Relaxed structures from a DFT study of anatase TiO2 with 4 Ce for Ti in 8 formula units; one quasi-random cell, stress-free

They can include metastable forms, forms that only their symmetry keeps from distorting, and reference structures, such as a clean host or a free molecule. Many lattices were held, and may come from another functional. Learned potentials proposed many of the starting structures, and made any amorphous part.

A crystal, started in the anatase structure (CeTiO4), relaxed in PBEsol with the lattice free:
{"group": "P2_1", "cell": {"a": 5.845, "b": 5.749, "c": 10.377, "beta": 91.89}, "sites": [["Ce", "2a", 0.0117, 0.7673, 0.7799], ["Ce", "2a", 0.2555, 0.0055, 0.4996], ["O", "2a", 0.0002, 0.7587, 0.5647], ["O", "2a", 0.0491, 0.2586, 0.0194], ["O", "2a", 0.2627, 0.0382, 0.7219], ["O", "2a", 0.2634, 0.994, 0.2754], ["O", "2a", 0.2825, 0.5095, 0.188], ["O", "2a", 0.2867, 0.4912, 0.8167], ["O", "2a", 0.4706, 0.7475, 0.0292], ["O", "2a", 0.4771, 0.7356, 0.4283], ["Ti", "2a", 0.3007, 0.4466, 0.9994], ["Ti", "2a", 0.4837, 0.7581, 0.237]]}

A crystal, started in the anatase structure (CeTiO4), relaxed in r2SCAN+rVV10 with the lattice free:
{"group": "P2_1", "cell": {"a": 5.905, "b": 5.849, "c": 9.796, "beta": 96.13}, "sites": [["Ce", "2a", 0.0596, 0.7949, 0.8091], ["Ce", "2a", 0.2435, 0.0183, 0.5], ["O", "2a", 0.0032, 0.7787, 0.575], ["O", "2a", 0.1019, 0.2121, 0.0016], ["O", "2a", 0.2179, 0.9878, 0.2628], ["O", "2a", 0.2633, 0.5023, 0.1888], ["O", "2a", 0.2926, 0.0327, 0.7344], ["O", "2a", 0.3171, 0.4758, 0.8137], ["O", "2a", 0.4025, 0.7548, 0.0127], ["O", "2a", 0.4857, 0.7661, 0.432], ["Ti", "2a", 0.3346, 0.4093, 0.0057], ["Ti", "2a", 0.4396, 0.7782, 0.2356]]}

A crystal, started in the anatase structure (CeTiO4), relaxed in LDA with the lattice free:
{"group": "P2_1", "cell": {"a": 5.512, "b": 5.038, "c": 11.227, "beta": 101.93}, "sites": [["Ce", "2a", 0.2383, 0.6736, 0.4668], ["Ce", "2a", 0.3552, 0.1764, 0.7464], ["O", "2a", 0.0008, 0.9098, 0.6906], ["O", "2a", 0.0071, 0.7709, 0.9521], ["O", "2a", 0.1018, 0.412, 0.8321], ["O", "2a", 0.1098, 0.3814, 0.5847], ["O", "2a", 0.3509, 0.9291, 0.3135], ["O", "2a", 0.3979, 0.3538, 0.1649], ["O", "2a", 0.465, 0.9593, 0.5879], ["O", "2a", 0.4886, 0.7634, 0.0514], ["Ti", "2a", 0.1362, 0.1793, 0.2175], ["Ti", "2a", 0.2567, 0.4803, 0.9996]]}
